Relaxed structures: Pm-3m BaNbO3(100) on F-43m InP(100)

2 cells of BaNbO3(100) on 2 of InP(100), with [01-1] along [001]; the film is strained by +1.8% and +1.8% in the plane and −0.8% along its normal. The learned potential PET-MAD placed the film on the substrate, for up to three pairs of terminations. DFT then relaxed up to 6 Å on each side of the interface, with the rest of the substrate held and the rest of the film rigid, and the same atoms of each slab alone.

The interface (6 Ba, 16 In, 6 Nb, 18 O and 16 P atoms), relaxed in r2SCAN+rVV10:
62
Lattice="4.162 4.162 0 -4.162 4.162 0 0 0 48" pbc="T T F"
In -0.001 0.005 7.135
P 0.001 2.387 7.342
P 0.001 5.946 7.34
In -2.08 6.242 8.895
In 2.078 6.242 8.896
P -2.088 4.161 10.383
P 2.088 4.16 10.384
In 0 0 11.847
In 0 4.162 11.847
P 0 2.081 13.318
P 0 6.243 13.318
In -2.081 2.081 14.79
In 2.081 2.081 14.79
P -2.081 4.162 16.261
P 2.081 4.162 16.261
In 0 0 17.733
In 0 4.162 17.733
P 0 2.081 19.204
P 0 6.243 19.204
In -2.081 2.081 20.676
In 2.081 2.081 20.676
P -2.081 4.162 22.147
P 2.081 4.162 22.147
In 0 0 23.619
In 0 4.162 23.619
P 0 2.096 25.113
P 0 6.226 25.082
In -2.042 6.22 26.59
In 2.042 6.22 26.59
P -2.411 4.176 28.089
P 2.411 4.176 28.09
In 0 3.564 28.522
O 0 4.194 30.701
Nb -2.165 4.255 30.741
Nb 2.165 4.255 30.741
O -2.083 2.136 30.779
O 2.083 2.136 30.78
O 0 0.085 30.869
Ba 0 6.273 32.63
Ba 0 2.188 32.65
O -2.066 4.226 32.742
O 2.066 4.226 32.742
Nb -2.086 4.221 34.744
Nb 2.086 4.221 34.744
O 0 0.059 34.758
O -2.081 2.142 34.77
O 2.081 2.142 34.77
O 0 4.222 34.778
Ba -0.001 2.14 36.754
O -2.08 4.223 36.8
O 2.082 4.223 36.8
Ba -0.001 6.302 36.754
O 0.002 0.061 38.828
O -2.078 2.142 38.829
O 2.084 2.142 38.829
Nb -2.079 4.224 38.836
O 0.002 4.223 38.828
Nb 2.083 4.224 38.836
Ba 0.009 2.143 40.687
Ba 0.009 6.305 40.687
O -2.085 4.219 40.815
O 2.078 4.219 40.815

The strained slab of Pm-3m BaNbO3(100) alone (6 Ba, 6 Nb and 18 O atoms), relaxed in r2SCAN+rVV10:
30
Lattice="4.162 4.162 0 -4.162 4.162 0 0 0 24" pbc="T T F"
O 0.004 0.005 6.971
O -2.074 2.092 6.971
O 2.088 2.092 6.971
Nb -2.07 4.16 7.034
O 0.004 4.167 6.971
Nb 2.092 4.16 7.034
Ba 0.008 2.085 8.861
O -2.075 4.169 8.944
O 2.087 4.169 8.944
Ba 0.008 6.247 8.861
O -2.074 2.087 10.979
O -4.155 4.168 10.979
Nb -2.074 4.168 10.973
O 0.007 4.168 10.979
Nb 2.088 4.168 10.973
O -2.074 6.249 10.979
Ba 0.006 2.085 12.971
O -2.073 4.169 13.017
O 2.089 4.168 13.017
Ba 0.006 6.247 12.971
O -2.071 2.087 15.045
O -4.152 4.168 15.045
O 0.01 4.168 15.045
O -2.071 6.249 15.045
Nb -2.071 4.169 15.052
Nb 2.091 4.169 15.052
Ba 0.016 2.088 16.904
Ba 0.016 6.25 16.904
O -2.077 4.164 17.032
O 2.085 4.164 17.032

The interface (6 Ba, 16 In, 6 Nb, 18 O and 16 P atoms), relaxed in r2SCAN+rVV10:
62
Lattice="4.162 4.162 0 -4.162 4.162 0 0 0 48" pbc="T T F"
In -0.001 0.005 7.084
P 0.001 2.387 7.292
P 0.001 5.946 7.29
In -2.08 6.242 8.845
In 2.078 6.242 8.846
P -2.088 4.161 10.333
P 2.088 4.16 10.333
In 0 0 11.796
In 0 4.162 11.796
P 0 2.081 13.268
P 0 6.243 13.268
In -2.081 2.081 14.739
In 2.081 2.081 14.739
P -2.081 4.162 16.211
P 2.081 4.162 16.211
In 0 0 17.682
In 0 4.162 17.682
P 0 2.081 19.154
P 0 6.243 19.154
In -2.081 2.081 20.625
In 2.081 2.081 20.625
P -2.081 4.162 22.097
P 2.081 4.162 22.097
In 0 0 23.568
In 0 4.162 23.568
P 0.001 2.092 25.043
P 0.001 6.231 25.043
In -2.079 6.239 26.531
In 2.082 6.239 26.531
P -2.401 4.158 28.081
P 2.408 4.158 28.079
In 0.004 4.147 28.534
O 0.004 4.144 30.844
Ba -2.074 6.23 30.807
Ba 2.086 6.228 30.807
O 0.002 8.292 30.965
Nb 0.005 4.143 32.844
Nb 0.005 8.305 32.818
O 0.005 2.064 32.854
O -2.066 4.142 32.866
O 2.074 4.142 32.867
O 0.005 6.218 32.861
O 0.004 4.139 34.848
Ba -2.076 6.222 34.885
Ba 2.085 6.222 34.885
O 0.005 8.303 34.883
O 0.004 2.06 36.903
O -2.077 4.139 36.903
Nb 0.005 4.14 36.9
O 2.085 4.139 36.903
O 0.004 6.222 36.903
Nb 0.005 8.302 36.9
O 0.005 4.138 38.938
O 0.005 8.3 38.938
Ba -2.082 6.221 39.005
Ba 2.08 6.221 39.005
O 0.002 2.058 40.913
O -2.078 4.139 40.91
Nb -0.003 4.146 40.853
O 2.084 4.139 40.91
O 0.002 6.22 40.913
Nb -0.003 8.308 40.853

The strained slab of Pm-3m BaNbO3(100) alone (6 Ba, 6 Nb and 18 O atoms), relaxed in r2SCAN+rVV10:
30
Lattice="4.162 4.162 0 -4.162 4.162 0 0 0 24" pbc="T T F"
O 0.007 4.133 7.011
O 0.004 8.298 7.011
Ba -2.073 6.219 7.085
Ba 2.09 6.218 7.085
Nb 0.007 4.137 8.941
Nb 0.007 8.299 8.941
O 0.008 2.055 8.961
O -2.074 4.137 8.959
O 2.088 4.137 8.961
O 0.007 6.217 8.959
O 0.007 4.137 10.973
Ba -2.074 6.218 11.024
Ba 2.089 6.218 11.024
O 0.007 8.298 10.973
O 0.007 2.057 13.021
O -2.075 4.136 13.02
Nb 0.007 4.137 13.017
O 2.087 4.136 13.02
O 0.007 6.219 13.021
Nb 0.007 8.299 13.017
O 0.007 4.135 15.055
Ba -2.08 6.218 15.123
Ba 2.082 6.218 15.123
O 0.007 8.297 15.055
O 0.004 2.055 17.03
O -2.075 4.136 17.028
Nb -0.001 4.143 16.97
O 2.087 4.136 17.028
O 0.004 6.217 17.03
Nb -0.001 8.305 16.97

The interface (6 Ba, 16 In, 6 Nb, 18 O and 16 P atoms), relaxed in r2SCAN+rVV10:
62
Lattice="4.162 4.162 0 -4.162 4.162 0 0 0 50.4" pbc="T T F"
P 0.004 6.188 7.276
In -1.606 6.25 9.098
In 1.603 6.253 9.108
P -2.086 4.17 10.509
P 2.081 4.167 10.506
In -0.003 0.025 12.005
In -0.002 4.137 12.001
P 0 2.081 13.469
P 0 6.243 13.469
In -2.081 2.081 14.941
In 2.081 2.081 14.941
P -2.081 4.162 16.412
P 2.081 4.162 16.412
In 0 0 17.884
In 0 4.162 17.884
P 0 2.081 19.355
P 0 6.243 19.355
In -2.081 2.081 20.827
In 2.081 2.081 20.827
P -2.081 4.162 22.298
P 2.081 4.162 22.298
In 0 0 23.77
In 0 4.162 23.77
P 0 2.081 25.241
P 0 6.243 25.241
In -2.093 6.219 26.714
In 2.095 6.225 26.714
P -1.863 4.139 28.2
P 1.9 4.14 28.192
In 0.019 0.202 29.137
In 0.043 4.654 30.109
P -0.026 2.109 30.682
Nb -0.163 1.707 32.959
O -0.022 7.775 33.04
Nb -0.101 5.867 33.101
O -1.985 5.728 33.156
O 2.026 5.719 33.207
O -0.041 3.592 33.27
Ba -2.14 3.699 35.006
Ba 2.027 3.69 35.01
O -0.007 1.513 35.138
O -0.011 5.78 35.084
Nb -0.026 1.574 37.095
O -0.026 3.66 37.121
O -2.102 5.742 37.142
Nb -0.025 5.743 37.129
O 2.054 5.74 37.138
O -0.025 7.822 37.161
Ba -2.107 3.661 39.112
Ba 2.054 3.661 39.112
O -0.025 1.583 39.158
O -0.025 5.745 39.158
Nb -0.023 1.583 41.194
O -0.023 3.663 41.187
O -2.104 5.745 41.187
Nb -0.023 5.745 41.194
O 2.058 5.745 41.187
O -0.023 7.825 41.187
Ba -2.098 3.664 43.045
Ba 2.064 3.664 43.045
O -0.029 1.579 43.173
O -0.029 5.74 43.173
